Relaxed structures from a DFT study of gaseous Rh(CO)(N2); name: carbonyl(dinitrogen)rhodium

They can include metastable forms and fragments. An ion may have rearranged or come apart. Learned potentials proposed many of the starting structures.

The neutral form of Rh(CO)(N2) (1 C, 2 N, 1 O and 1 Rh atoms, doublet), relaxed in ωB97X-D3(BJ):
5
pbc="F F F"
Rh -0.035 -0.05 -0.014
C -1.069 -1.554 -0.458
O -1.696 -2.465 -0.726
N 1.099 1.597 0.471
N 1.701 2.472 0.727

The cation of Rh(CO)(N2) (1 C, 2 N, 1 O and 1 Rh atoms, charge +1, triplet), relaxed in ωB97X-D3(BJ):
5
pbc="F F F"
Rh -0.029 -0.041 -0.01
C -1.139 -1.632 -0.467
O -1.761 -2.525 -0.724
N 1.161 1.664 0.476
N 1.768 2.534 0.725

The anion of Rh(CO)(N2) (1 C, 2 N, 1 O and 1 Rh atoms, charge -1, singlet), relaxed in ωB97X-D3(BJ):
5
pbc="F F F"
Rh -0.408 0.357 -0.432
C -1.004 -1.349 -0.504
O -1.22 -2.493 -0.398
N 0.908 1.486 0.389
N 1.725 1.999 0.945
